Relaxed structures from a DFT study of a Si vacancy near the interface of HfO2 on Si(001)

They can include metastable forms and reference structures, such as a clean host or a free molecule. Learned potentials proposed many of the starting structures, and made any amorphous part.

A periodic cell (H8Hf78O180Si207), relaxed in HSE06:
473
Lattice="10.8885 10.8885 0 -10.8885 10.8885 0 -0.3885 -0.5417 31.6355" pbc="T T T"
O -4.376 9.596 0.025
O 1.352 9.352 0.201
O 1.362 20.272 0.197
O 1.198 4.151 0.322
Si -3.228 8.41 0.43
Si 7.635 8.393 0.419
Si 0.182 10.479 0.425
O 1.137 14.993 0.357
Si 0.177 21.384 0.418
Si -5.496 10.741 0.482
Si 5.376 10.727 0.468
Si 2.412 3.083 0.582
Si 2.394 13.968 0.584
Si -0.011 5.194 0.682
Si 2.41 8.225 0.738
Si -0.048 16.073 0.689
Si 2.406 19.127 0.723
Si -5.008 4.99 0.763
Si -3.451 14.077 0.797
Si 7.479 14.083 0.795
Si -5.058 15.862 0.751
Si 1.246 1.327 1.716
Si -1.535 9.489 1.738
Si 9.337 9.487 1.702
Si 1.237 12.203 1.712
Si 6.681 6.799 1.93
Si -6.94 9.512 1.911
Si 3.939 9.51 1.924
Si -4.35 12.245 1.919
Si 6.548 12.24 1.874
Si 3.99 15.02 1.927
Si -1.556 4.043 1.984
Si 3.977 4.112 1.969
Si -4.125 6.804 1.956
Si 1.151 6.75 2.006
Si -1.625 14.941 2.002
Si 1.138 17.639 1.97
Si -2.858 10.879 3.15
Si 8.026 10.875 3.126
Si -0.134 2.623 3.204
Si -8.339 10.9 3.209
Si 2.565 10.923 3.212
Si -0.167 13.504 3.169
Si -0.276 19.025 3.205
Si 2.594 5.448 3.322
Si -5.58 8.126 3.252
Si 5.276 8.116 3.282
Si -0.23 8.165 3.252
Si -5.691 13.556 3.346
Si 5.241 13.59 3.291
Si 2.594 16.343 3.277
Si -2.749 5.499 3.385
Si -2.924 16.355 3.39
Si -4.191 9.504 4.548
Si 6.671 9.527 4.537
Si 1.192 14.921 4.533
Si 1.152 20.379 4.515
Si 1.226 4.026 4.609
Si -4.221 4.085 4.591
Si 1.165 9.555 4.558
Si -1.543 12.22 4.57
Si 9.37 12.188 4.556
Si 3.889 12.257 4.628
Si 3.928 17.694 4.631
Si 3.892 6.811 4.7
Si -7.014 12.191 4.675
Si -4.385 14.966 4.719
Si -1.533 17.695 4.673
Si -1.374 6.809 4.783
Si -2.825 2.726 5.917
Si -5.587 10.818 5.932
Si 10.668 10.782 5.911
Si -0.187 10.888 5.943
Si 5.335 10.924 5.898
Si -2.917 13.585 5.939
Si -0.145 16.289 5.93
Si 2.52 19.041 5.923
Si 2.497 2.644 6.019
Si -5.595 5.424 5.96
Si 7.938 8.145 5.963
Si -2.86 8.171 5.974
Si 2.548 8.237 5.973
Si 2.529 13.616 5.96
Si 0.086 5.451 6.135
Si 5.054 5.379 6.175
Si 3.949 9.61 7.243
Si 1.13 1.23 7.268
Si -1.436 4.067 7.287
Si -4.222 6.789 7.296
Si 6.559 6.791 7.314
Si -6.969 9.469 7.275
Si -1.512 9.527 7.324
Si 9.318 9.468 7.319
Si -4.268 12.204 7.296
Si 1.162 12.261 7.294
Si 6.683 12.266 7.284
Si -1.545 14.956 7.271
Si 3.915 14.962 7.313
Si 1.197 17.653 7.302
Si 3.579 3.972 7.643
Si 1.523 6.872 7.608
Si -0.129 2.651 8.625
Si -2.825 5.43 8.609
Si -5.616 8.114 8.644
Si 5.209 8.199 8.616
Si -8.337 10.817 8.619
Si 2.555 10.916 8.616
Si -0.195 13.615 8.649
Si -2.92 16.318 8.61
Si -0.126 8.182 8.683
Si -2.9 10.866 8.687
Si 7.991 10.87 8.663
Si -5.661 13.522 8.684
Si 5.297 13.6 8.652
Si 2.558 16.312 8.685
Si -0.194 18.995 8.657
Si 1.507 3.952 9.711
Si 3.599 6.867 9.689
Si -4.312 14.984 9.945
Si -1.506 1.338 10.005
Si -4.199 4.095 9.961
Si -1.452 6.744 9.992
Si -6.946 6.767 10.033
Si -4.251 9.449 10.013
Si -9.683 9.465 9.979
Si 6.579 9.515 10.006
Si 1.18 9.607 10.003
Si -6.97 12.107 10.027
Si 3.895 12.249 9.996
Si -1.568 12.287 10.008
Si 1.169 14.948 10.027
Si -1.565 17.635 10.008
Si 0.054 5.36 11.183
Si 5.074 5.447 11.151
Si -0.141 -0.043 11.321
Si 2.565 2.609 11.337
Si -2.838 2.755 11.318
Si -2.89 8.054 11.339
Si 7.907 8.089 11.321
Si 2.532 8.21 11.302
Si -0.173 10.95 11.345
Si -2.932 13.674 11.329
Si -5.566 5.393 11.365
Si -8.328 8.128 11.36
Si -5.628 10.778 11.393
Si 5.231 10.889 11.364
Si 2.538 13.585 11.382
Si -0.191 16.301 11.393
Si 3.907 4.029 12.634
Si 1.266 6.766 12.641
Si -1.531 9.499 12.565
Si 9.328 9.472 12.56
Si -4.317 12.304 12.605
Si 6.601 12.336 12.604
Si 1.19 1.295 12.75
Si -1.398 4.068 12.657
Si 6.491 6.726 12.657
Si 3.88 9.509 12.74
Si 3.943 14.924 12.703
Si 1.229 17.645 12.71
Si -4.235 6.72 12.78
Si -7.002 9.446 12.787
Si 1.18 12.245 12.783
Si -1.559 14.955 12.77
Si -2.906 10.927 13.791
Si 7.982 10.927 13.782
Si -0.19 8.127 13.897
Si -0.213 19.031 13.928
Si 2.64 5.404 14.034
Si -0.11 2.717 14.114
Si -2.819 5.354 14.114
Si -5.656 8.056 14.131
Si 5.194 8.087 14.083
Si -5.639 13.597 14.072
Si 5.276 13.587 14.105
Si -2.975 16.28 14.11
Si 2.639 16.289 14.075
Si -8.346 10.844 14.161
Si 2.528 10.864 14.155
Si -0.151 13.63 14.154
Si -4.22 9.593 15.133
Si 6.658 9.586 15.109
Si -1.639 1.322 15.254
Si -1.651 12.204 15.279
Si -1.47 17.654 15.344
Si -1.414 6.77 15.363
Si -9.783 9.416 15.394
Si 1.115 9.403 15.377
Si -4.261 4.033 15.537
Si 1.306 4.096 15.466
Si -6.937 12.201 15.512
Si 3.958 12.189 15.522
Si -4.319 14.919 15.544
Si 1.297 14.978 15.494
Si -6.973 6.706 15.612
Si 3.915 6.709 15.575
Si -2.779 8.343 16.403
Si 8.096 8.352 16.398
Si -0.565 10.587 16.531
Si 10.317 10.6 16.532
Si 1.986 7.606 16.604
Si 1.96 18.492 16.613
Si 0.33 5.861 16.679
Si -5.35 10.885 16.717
Si 5.542 10.87 16.715
Si -3.225 13.19 16.729
Si 7.682 13.177 16.725
Si 0.293 16.747 16.667
Si 2.899 2.964 16.849
Si 2.914 13.847 16.859
Si 5.129 5.2 17.067
Si 5.158 16.087 17.066
O -1.712 9.479 17.175
O 9.16 9.493 17.167
O -3.898 7.657 17.317
O 6.977 7.669 17.313
O -4.271 12.015 17.275
O 6.637 11.994 17.258
O 4.017 4.016 17.522
O 4.056 14.889 17.506
H -2.517 2.822 17.924
O -5.898 9.918 17.941
O 5 9.91 17.947
H -2.542 13.746 17.922
O -0.303 0.409 18
H 2.208 8.039 18.002
O -0.285 11.288 17.995
H 2.152 18.912 18.019
O 2.325 2.31 18.229
O -0.038 5.41 18.185
O -0.065 16.306 18.177
O 2.355 13.209 18.255
O -5.152 5.745 18.499
O 5.717 5.756 18.492
Hf -4.909 7.997 19.019
Hf 5.974 7.998 19.017
Hf -1.656 10.224 19.288
Hf 9.224 10.228 19.29
Hf 0.999 1.396 19.437
O -3.167 8.975 19.404
O 7.718 8.975 19.404
Hf 1.003 12.284 19.438
O -9.211 10.3 19.53
O 1.681 10.3 19.533
O -6.977 7.898 19.562
O 3.908 7.899 19.571
Hf -7.206 10.007 19.696
Hf 3.685 10.006 19.702
O -0.313 2.834 19.774
O -0.31 13.723 19.765
Hf -0.768 4.853 19.944
O -2.301 6.144 19.859
O -2.803 11.772 19.874
O 8.081 11.775 19.883
O -6.557 11.958 19.938
O 4.334 11.955 19.945
Hf -0.772 15.742 19.943
O -2.306 17.033 19.858
O -4.916 13.902 20.046
O 5.973 13.899 20.054
Hf -6.944 14.064 20.223
Hf 3.944 14.06 20.22
O -0.78 8.75 20.305
O -0.783 19.641 20.303
Hf -4.055 4.951 20.45
Hf -4.056 15.842 20.447
O 2.486 4.57 20.486
O 2.486 15.457 20.483
O -2.377 3.773 20.64
O -5.397 9.732 20.609
O 5.491 9.732 20.619
O -2.377 14.66 20.635
O -4.369 7.116 20.72
O 6.517 7.115 20.718
O -0.399 0.38 20.76
O -0.397 11.268 20.756
Hf -4.64 11.782 20.773
Hf 6.249 11.782 20.785
O -8.797 12.875 21.044
O 2.089 12.871 21.048
O 4.817 5.062 21.052
Hf 3.341 6.624 21.136
O 4.817 15.951 21.051
Hf 3.34 17.513 21.129
Hf -2.51 7.847 21.166
Hf -2.513 18.737 21.163
Hf -1.673 2.008 21.368
Hf -1.673 12.895 21.361
O 0.336 5.279 21.533
Hf -10.034 9.585 21.467
Hf 0.856 9.583 21.469
O 0.338 16.167 21.53
O 1.519 7.649 21.579
O -7.944 10.08 21.621
O 2.945 10.077 21.626
O 1.519 18.539 21.572
O -3.275 9.892 21.893
O 7.615 9.896 21.893
O -3.564 12.816 22.181
O 7.324 12.818 22.195
O -6.847 13.778 22.244
O 4.033 13.781 22.244
Hf 1.656 3.817 22.277
O -6.464 7.677 22.316
O 4.426 7.674 22.324
Hf 1.658 14.705 22.276
O -1.751 6.364 22.429
O -1.748 17.254 22.424
O -3.988 4.944 22.499
O -0.223 13.708 22.546
O -3.984 15.839 22.491
O -0.223 2.821 22.551
O -5.645 11.364 22.639
O 5.239 11.366 22.648
Hf -7.694 11.759 22.736
Hf 3.19 11.757 22.74
Hf -5.191 9.12 22.755
Hf 5.699 9.12 22.759
O 3.038 5.444 22.933
O -0.699 8.745 22.852
O 3.037 16.339 22.928
O -0.696 19.635 22.85
Hf 0.158 6.771 22.999
Hf 0.16 17.661 22.994
O -3.476 7.965 23.242
O 7.414 7.966 23.238
Hf -5.868 15.428 23.224
Hf 5.013 15.431 23.222
O -9.801 10.651 23.256
O 1.084 10.653 23.254
O -1.654 11.649 23.398
O 9.242 11.649 23.401
O 2.036 2.264 23.666
Hf -2.27 9.755 23.716
Hf 8.621 9.757 23.716
O 2.034 13.152 23.668
Hf -3.05 6.013 24.027
Hf -3.046 16.903 24.022
Hf 0.214 1.484 24.086
O 0.865 5.05 24.059
Hf -4.106 12.384 24.093
Hf 0.21 12.372 24.083
Hf 6.775 12.382 24.104
O 0.867 15.94 24.056
O 1.637 18.625 24.345
O 1.635 7.733 24.35
O -4.218 10.362 24.43
O 6.676 10.361 24.427
O -4.901 14.139 24.391
O 5.952 14.131 24.408
O -5.149 5.993 24.524
O 5.744 5.994 24.52
O -7.571 10.638 24.486
O 3.311 10.635 24.491
O -0.953 6.652 24.845
O -5.909 8.587 24.761
O 4.982 8.588 24.763
O -0.949 17.543 24.842
Hf 2.615 5.995 24.949
Hf 2.614 16.891 24.946
O 3.675 4.251 25.091
O 3.664 15.144 25.08
O -2.342 4.421 25.232
O -2.336 15.312 25.224
Hf -9.219 9.588 25.258
Hf 1.665 9.584 25.264
O 0.252 2.861 25.546
O 0.254 13.749 25.543
O -5.757 12.234 25.601
O 5.133 12.22 25.611
O -2.026 9.612 25.706
O 8.861 9.612 25.708
Hf -0.371 4.804 25.776
O -3.231 7.047 25.849
O -10.142 11.299 25.791
O 0.738 11.296 25.787
O -2.9 12.404 25.767
O 7.984 12.405 25.774
Hf -0.37 15.692 25.771
O -3.227 17.937 25.845
Hf -6.084 10.278 25.888
Hf 4.793 10.269 25.899
Hf -5.205 7.257 26.113
Hf 5.687 7.252 26.11
Hf -6.505 13.891 26.413
Hf 4.392 13.896 26.386
O 1.418 5.659 26.549
O -7.225 6.825 26.497
O 3.664 6.83 26.491
O 1.418 16.546 26.546
Hf -1.466 7.774 26.573
Hf -1.462 18.662 26.571
O 0.351 8.722 26.732
O 0.356 19.613 26.726
O -7.815 9.492 26.776
O 3.063 9.494 26.785
Hf -3.076 3.285 26.876
O -4.943 4.168 26.923
Hf -3.08 14.175 26.863
O -4.943 15.062 26.914
O -4.654 9.192 27.054
O 6.231 9.188 27.059
Hf 8.029 10.749 27.323
Hf -2.859 10.756 27.316
O 2.536 13.582 27.349
Hf 0.498 1.829 27.364
O 2.522 2.696 27.358
O -1.095 3.39 27.369
Hf 0.497 12.713 27.36
O -1.099 14.275 27.363
O -0.981 5.993 27.52
O -0.979 16.88 27.517
O -1.046 0.493 27.867
O -1.047 11.381 27.868
O -6.371 11.204 27.95
O 4.515 11.198 27.958
O -3.759 12.586 28.036
O 7.127 12.579 28.045
O -4.768 6.729 28.135
Hf 2.343 6.653 28.12
O 6.12 6.725 28.13
Hf 2.335 17.532 28.12
O -1.973 8.901 28.218
O 8.925 8.902 28.218
O -9.435 11.103 28.553
O 1.448 11.103 28.554
O 3.686 5.276 28.687
Hf -0.058 9.721 28.702
O -3.054 15.21 28.746
O 3.687 16.168 28.704
Hf -0.053 20.612 28.697
O -3.051 4.324 28.752
Hf -7.75 9.92 28.78
Hf 3.132 9.923 28.8
O -6.142 13.829 28.788
O 4.752 13.831 28.822
Hf -5.027 4.88 28.912
Hf -5.028 15.764 28.903
Hf -0.782 4.626 29.037
O -9.225 8.448 28.981
O 1.655 8.453 28.99
Hf -0.788 15.506 29.03
O 0.546 2.974 29.098
O 0.547 13.86 29.087
Hf 2.517 3.613 29.181
O 1.217 5.358 29.192
Hf -4.498 8.48 29.192
Hf 6.367 8.472 29.193
O -3.927 10.44 29.186
O 6.955 10.429 29.193
Hf 2.521 14.496 29.17
O 1.213 16.24 29.194
O -6.47 8.487 29.293
O 4.393 8.455 29.269
Hf -5.23 12.043 29.288
Hf 5.655 12.038 29.29
O -3.386 7.399 30.537
O 7.473 7.367 30.529
O -0.647 10.227 30.54
O 10.245 10.244 30.531
O -6.384 10.91 30.705
O 4.464 10.877 30.686
O -5.455 4.891 30.843
O -8.111 13.338 30.783
O 2.748 13.341 30.779
O -5.514 15.732 30.824
O -1.094 5.103 30.936
O -1.116 15.966 30.931
H -3.612 13.181 30.961
H 7.33 13.219 30.956
H 2.675 7.008 31.22
H 2.669 17.914 31.201
O 6.096 9.032 31.632

A periodic cell (H8Hf78O180Si207, charge -1, net moment 1 μB), relaxed in HSE06:
473
Lattice="10.8885 10.8885 0 -10.8885 10.8885 0 -0.3885 -0.5417 31.6355" pbc="T T T"
O -4.434 9.611 0.024
O 1.303 9.351 0.198
O 1.331 20.262 0.184
O 1.172 4.152 0.308
O 1.115 15.009 0.339
Si -3.285 8.427 0.427
Si 7.624 8.391 0.408
Si 0.143 10.491 0.415
Si 5.346 10.714 0.444
Si 0.166 21.392 0.422
Si -5.543 10.764 0.494
Si 2.394 3.093 0.584
Si 2.363 13.974 0.574
Si -0.032 5.2 0.674
Si 2.368 8.227 0.728
Si 5.808 15.875 0.737
Si -0.065 16.091 0.691
Si -3.483 14.087 0.819
Si 7.422 14.088 0.766
Si -5.081 15.873 0.756
Si 2.401 19.17 0.767
Si 1.229 1.333 1.72
Si -1.588 9.512 1.715
Si 9.319 9.496 1.697
Si 1.208 12.211 1.697
Si -1.6 4.043 1.944
Si -4.231 6.82 1.906
Si 6.678 6.804 1.925
Si 3.913 9.508 1.901
Si 6.516 12.234 1.852
Si -4.407 12.273 1.947
Si 3.949 15.004 1.936
Si 3.95 4.131 1.973
Si 1.122 6.75 2.007
Si -6.987 9.595 1.975
Si -1.644 14.956 2.007
Si 1.132 17.652 1.975
Si -2.9 10.896 3.149
Si 7.999 10.879 3.115
Si -0.172 2.621 3.169
Si -0.288 8.174 3.21
Si 2.532 10.92 3.184
Si -0.188 13.507 3.166
Si -0.272 19.052 3.205
Si -2.87 5.49 3.293
Si 2.567 5.455 3.332
Si 5.263 8.123 3.254
Si -5.627 8.155 3.257
Si -8.352 11.012 3.303
Si 5.196 13.556 3.287
Si 2.571 16.344 3.286
Si -5.727 13.606 3.395
Si -2.938 16.368 3.408
Si 1.131 9.549 4.513
Si 6.659 9.52 4.526
Si 9.342 12.195 4.541
Si 1.18 14.911 4.537
Si 1.14 20.424 4.531
Si 1.179 4.006 4.58
Si -1.55 6.83 4.65
Si -4.255 9.55 4.556
Si -1.565 12.223 4.569
Si 3.862 12.211 4.633
Si 6.613 14.956 4.569
Si 3.897 17.706 4.635
Si 3.919 6.806 4.679
Si -1.518 17.708 4.665
Si -7.096 12.387 4.83
Si -4.421 15.023 4.769
Si -0.168 5.415 5.893
Si 2.496 8.192 5.89
Si 7.986 8.186 5.948
Si 5.282 10.845 5.916
Si 10.677 10.847 5.926
Si -5.636 10.894 5.94
Si -0.208 10.865 5.928
Si -2.926 13.604 5.933
Si 7.992 13.581 5.901
Si -0.142 16.292 5.931
Si 2.505 19.068 5.929
Si -2.928 8.188 5.955
Si 2.514 13.589 5.957
Si 5.259 16.307 5.951
Si 2.474 2.945 6.261
Si 5.036 5.442 6.266
Si 1.302 6.665 7.227
Si 1.129 1.33 7.272
Si -1.518 4.042 7.252
Si -4.262 6.789 7.287
Si 6.631 6.822 7.276
Si -6.987 9.507 7.276
Si -1.489 9.452 7.31
Si 3.909 9.487 7.26
Si 9.343 9.508 7.318
Si -4.227 12.193 7.303
Si 1.161 12.215 7.287
Si 6.634 12.217 7.276
Si -1.527 14.943 7.272
Si 3.896 14.943 7.309
Si 1.196 17.662 7.304
Si 2.904 5.054 8.071
Si -0.191 2.679 8.645
Si -2.872 5.414 8.595
Si -0.092 8.038 8.617
Si -5.64 8.129 8.635
Si 5.265 8.134 8.642
Si -8.359 10.869 8.603
Si 2.555 10.851 8.602
Si -0.179 13.585 8.641
Si 5.272 13.569 8.646
Si -2.881 16.329 8.599
Si -2.861 10.818 8.671
Si 7.979 10.863 8.67
Si -5.563 13.529 8.689
Si 2.552 16.306 8.681
Si -0.183 19.016 8.658
Si 1.349 4.033 9.799
Si 3.93 6.588 9.801
Si -1.54 1.345 10.008
Si -4.229 4.072 9.956
Si -1.49 6.718 9.981
Si -6.956 6.769 10.028
Si 1.241 9.448 9.951
Si -9.677 9.495 9.974
Si -4.267 9.462 10.001
Si 6.596 9.491 10.011
Si -6.993 12.187 9.982
Si -1.506 12.211 10.001
Si 3.888 12.197 9.987
Si 1.18 14.924 10.022
Si -4.207 14.955 9.957
Si -1.534 17.636 10.01
Si 2.612 8.022 11.227
Si -0.137 -0.019 11.319
Si -2.876 2.739 11.332
Si 2.546 2.668 11.325
Si -0.054 5.349 11.266
Si 5.299 5.379 11.313
Si -2.91 8.052 11.32
Si 7.944 8.081 11.337
Si -0.107 10.834 11.304
Si -2.852 13.612 11.326
Si -5.582 5.382 11.358
Si -8.329 8.143 11.353
Si -5.646 10.825 11.354
Si 5.227 10.842 11.365
Si 2.545 13.548 11.371
Si -0.167 16.289 11.391
Si 1.27 6.727 12.645
Si -1.52 9.463 12.552
Si 9.354 9.478 12.564
Si -4.298 12.294 12.595
Si 6.579 12.304 12.611
Si 1.209 1.316 12.745
Si -1.459 4.045 12.706
Si 3.946 4.003 12.664
Si 3.885 9.406 12.699
Si 3.94 14.899 12.696
Si 1.245 17.643 12.706
Si -4.24 6.707 12.768
Si 6.621 6.703 12.755
Si -6.993 9.465 12.767
Si 1.206 12.177 12.758
Si -1.51 14.923 12.775
Si -2.891 10.903 13.774
Si 7.987 10.915 13.786
Si -0.171 8.107 13.895
Si -0.197 19.023 13.933
Si 2.658 5.379 14.042
Si -0.113 2.706 14.125
Si -2.847 5.346 14.139
Si -5.65 8.058 14.109
Si 5.228 8.056 14.097
Si 2.557 10.799 14.128
Si -5.616 13.565 14.092
Si -0.112 13.582 14.14
Si 5.271 13.566 14.11
Si 2.648 16.277 14.067
Si -8.339 10.846 14.157
Si -2.891 16.241 14.167
Si -4.202 9.573 15.125
Si 6.675 9.57 15.12
Si -1.635 1.306 15.262
Si -1.638 12.18 15.266
Si -1.402 6.75 15.36
Si -9.764 9.407 15.396
Si 1.125 9.386 15.378
Si -1.422 17.64 15.376
Si -4.271 4.013 15.548
Si 1.318 4.075 15.474
Si -6.919 12.176 15.527
Si 3.961 12.153 15.514
Si 1.315 14.958 15.488
Si -6.955 6.695 15.595
Si 3.93 6.69 15.583
Si -4.294 14.895 15.562
Si -2.761 8.326 16.4
Si 8.117 8.335 16.406
Si -0.552 10.573 16.529
Si 10.33 10.586 16.535
Si 1.997 7.589 16.606
Si 1.993 18.485 16.61
Si 0.341 5.844 16.68
Si -5.331 10.858 16.72
Si 5.555 10.856 16.718
Si -3.203 13.161 16.732
Si 7.686 13.164 16.732
Si 0.335 16.735 16.682
Si 2.916 2.947 16.856
Si 2.922 13.823 16.852
Si 5.144 5.183 17.074
Si 5.157 16.068 17.066
O -1.7 9.465 17.178
O 9.177 9.479 17.178
O -3.877 7.638 17.318
O 6.996 7.652 17.322
O -4.246 11.982 17.282
O 6.639 11.985 17.272
O 4.034 3.998 17.536
O 4.057 14.868 17.512
H -2.514 2.815 17.93
O -5.875 9.891 17.949
H -2.507 13.704 17.924
O -0.292 0.403 18.003
H 2.208 8.027 18.004
O 5.011 9.896 17.954
O -0.282 11.281 17.995
H 2.197 18.91 18.012
O 2.341 2.305 18.244
O -0.031 5.402 18.189
O 2.354 13.192 18.249
O -0.028 16.299 18.195
O -5.156 5.738 18.497
O 5.729 5.745 18.5
Hf -4.904 7.988 19.005
Hf 5.98 7.993 19.014
Hf -1.656 10.221 19.285
Hf 9.231 10.223 19.29
Hf 1.003 1.391 19.438
O -3.169 8.974 19.402
O 7.721 8.974 19.407
Hf 1.004 12.279 19.435
O -9.204 10.296 19.536
O 1.685 10.295 19.536
O -6.97 7.894 19.569
O 3.915 7.895 19.572
Hf -7.197 10.002 19.701
Hf 3.69 10.002 19.703
O -0.307 2.831 19.775
O -0.307 13.72 19.768
Hf -0.764 4.851 19.945
O -2.297 6.141 19.86
O -2.8 11.77 19.879
O 8.088 11.772 19.883
O -6.552 11.954 19.935
O 4.339 11.952 19.944
Hf -0.764 15.74 19.946
O -2.297 17.031 19.86
O -4.914 13.898 20.052
O 5.976 13.897 20.055
Hf -6.944 14.061 20.215
Hf 3.947 14.057 20.217
O -0.781 8.749 20.307
O -0.779 19.638 20.308
Hf -4.052 4.95 20.447
Hf -4.053 15.84 20.447
O 2.488 4.568 20.486
O 2.49 15.454 20.483
O -2.374 3.77 20.64
O -5.395 9.734 20.622
O 5.494 9.73 20.624
O -2.374 14.658 20.635
O -4.367 7.112 20.713
O 6.522 7.112 20.718
O -0.395 0.376 20.761
O -0.395 11.265 20.756
Hf -4.636 11.783 20.777
Hf 6.254 11.778 20.783
O -8.794 12.871 21.048
O 2.093 12.869 21.047
O 4.819 5.061 21.052
Hf 3.345 6.623 21.136
O 4.82 15.949 21.052
Hf 3.347 17.512 21.134
Hf -2.513 7.846 21.163
Hf -2.511 18.734 21.165
Hf -1.669 2.006 21.367
Hf -1.669 12.893 21.362
O 0.341 5.279 21.535
Hf -10.028 9.584 21.471
Hf 0.86 9.584 21.469
O 0.343 16.168 21.534
O 1.522 7.65 21.577
O -7.937 10.078 21.626
O 2.951 10.075 21.627
O 1.524 18.539 21.576
O -3.27 9.895 21.893
O 7.617 9.899 21.895
O -3.559 12.816 22.186
O 7.329 12.815 22.192
O -6.851 13.782 22.242
O 4.035 13.782 22.243
Hf 1.662 3.817 22.278
O -6.457 7.674 22.322
O 4.431 7.672 22.325
Hf 1.664 14.705 22.276
O -1.747 6.369 22.428
O -1.745 17.255 22.428
O -3.984 4.95 22.496
O -0.219 13.71 22.545
O -3.983 15.839 22.494
O -0.219 2.822 22.55
O -5.646 11.371 22.644
O 5.242 11.367 22.648
Hf -7.695 11.762 22.738
Hf 3.192 11.758 22.739
Hf -5.189 9.126 22.758
Hf 5.7 9.122 22.762
O 3.039 5.446 22.933
O -0.69 8.75 22.857
O 3.039 16.336 22.931
O -0.691 19.636 22.855
Hf 0.163 6.774 22.998
Hf 0.164 17.662 22.998
O -3.475 7.967 23.238
O 7.416 7.967 23.238
O 1.09 10.66 23.25
Hf -5.869 15.431 23.224
Hf 5.018 15.43 23.223
O -9.798 10.658 23.254
O 9.245 11.649 23.401
O -1.646 11.65 23.398
O 2.039 2.268 23.67
Hf -2.267 9.758 23.714
Hf 8.623 9.758 23.716
O 2.038 13.155 23.669
Hf -3.046 6.017 24.025
Hf -3.045 16.904 24.024
Hf 0.215 1.488 24.088
O 0.868 5.054 24.062
Hf -4.108 12.385 24.098
Hf 0.214 12.376 24.083
Hf 6.777 12.382 24.102
O 0.868 15.942 24.06
O 1.64 7.737 24.348
O 1.64 18.627 24.347
O -4.213 10.365 24.425
O 6.679 10.362 24.428
O -4.912 14.137 24.393
O 5.969 14.135 24.396
O -5.147 5.997 24.521
O 5.746 5.996 24.521
O -7.574 10.644 24.491
O 3.313 10.639 24.49
O -0.95 6.658 24.844
O -5.91 8.598 24.762
O 4.982 8.592 24.764
O -0.947 17.546 24.845
Hf 2.616 16.889 24.949
Hf 2.618 6.001 24.953
O 3.675 4.257 25.095
O 3.672 15.146 25.091
O -2.337 4.427 25.231
O -2.337 15.315 25.228
Hf -9.221 9.59 25.265
Hf 1.666 9.588 25.266
O 0.254 2.867 25.546
O 0.25 13.754 25.542
O -5.755 12.234 25.612
O 5.132 12.227 25.608
O -2.029 9.618 25.706
O 8.862 9.617 25.709
Hf -0.366 4.812 25.778
O -3.229 7.056 25.843
O -10.146 11.303 25.791
O 0.74 11.302 25.787
O -2.902 12.408 25.771
O 7.986 12.408 25.773
Hf -0.369 15.698 25.776
O -3.224 17.944 25.844
Hf -6.097 10.282 25.9
Hf 4.789 10.275 25.901
Hf -5.204 7.262 26.105
Hf 5.69 7.258 26.111
Hf -6.502 13.897 26.414
Hf 4.386 13.893 26.404
O -7.227 6.843 26.489
O 3.669 6.838 26.491
O 1.421 5.673 26.553
Hf -1.465 7.781 26.572
O 1.418 16.555 26.551
Hf -1.46 18.669 26.574
O 0.35 8.73 26.724
O 0.357 19.615 26.725
O -7.826 9.508 26.786
O 3.059 9.504 26.784
Hf -3.074 3.289 26.871
O -4.94 4.17 26.913
Hf -3.078 14.177 26.87
O -4.938 15.064 26.917
O -4.659 9.197 27.054
O 6.23 9.19 27.059
Hf -2.862 10.757 27.321
Hf 8.028 10.75 27.323
O 2.523 13.586 27.349
Hf 0.497 1.835 27.365
O 2.526 2.7 27.359
O -1.094 3.398 27.367
Hf 0.494 12.721 27.36
O -1.097 14.286 27.364
O -0.981 6.001 27.518
O -0.981 16.888 27.521
O -1.05 0.502 27.866
O -1.051 11.39 27.863
O -6.372 11.205 27.961
O 4.515 11.2 27.953
O -3.762 12.586 28.043
O 7.124 12.582 28.041
O -4.771 6.733 28.125
Hf 2.36 6.67 28.128
O 6.125 6.727 28.128
Hf 2.341 17.553 28.121
O -1.97 8.91 28.214
O 8.927 8.911 28.218
O -9.442 11.116 28.555
O 1.446 11.113 28.551
O -3.056 4.328 28.747
O 3.693 5.279 28.683
Hf -0.059 9.731 28.701
O 3.685 16.17 28.672
Hf -0.058 20.623 28.708
Hf -7.758 9.939 28.805
Hf 3.13 9.937 28.81
O -6.139 13.831 28.79
O 4.742 13.828 28.789
O -3.051 15.212 28.751
Hf -5.029 4.882 28.896
Hf -5.025 15.768 28.909
Hf -0.773 4.638 29.034
O -9.237 8.465 28.988
O 1.647 8.467 28.991
Hf -0.786 15.52 29.037
O 0.548 2.985 29.093
O 0.544 13.874 29.087
Hf 2.519 3.621 29.182
O 1.224 5.37 29.189
O 4.364 8.429 29.237
Hf -4.533 8.485 29.187
Hf 6.346 8.474 29.197
O -3.939 10.438 29.191
O 6.946 10.43 29.192
Hf 2.516 14.51 29.169
O 1.218 16.258 29.198
O -6.507 8.461 29.265
Hf -5.231 12.048 29.299
Hf 5.657 12.045 29.289
O -3.437 7.408 30.534
O 7.467 7.368 30.515
O -0.663 10.249 30.525
O 10.239 10.267 30.534
O -6.43 10.898 30.69
O 4.433 10.854 30.651
O -5.525 4.859 30.808
O -8.122 13.349 30.785
O 2.738 13.355 30.777
O -5.521 15.74 30.823
O -1.101 5.126 30.923
H 7.236 13.213 30.917
O -1.127 15.991 30.93
H -3.661 13.167 30.98
H 2.624 7.013 31.203
H 2.73 17.981 31.268
O 6.07 9.021 31.6
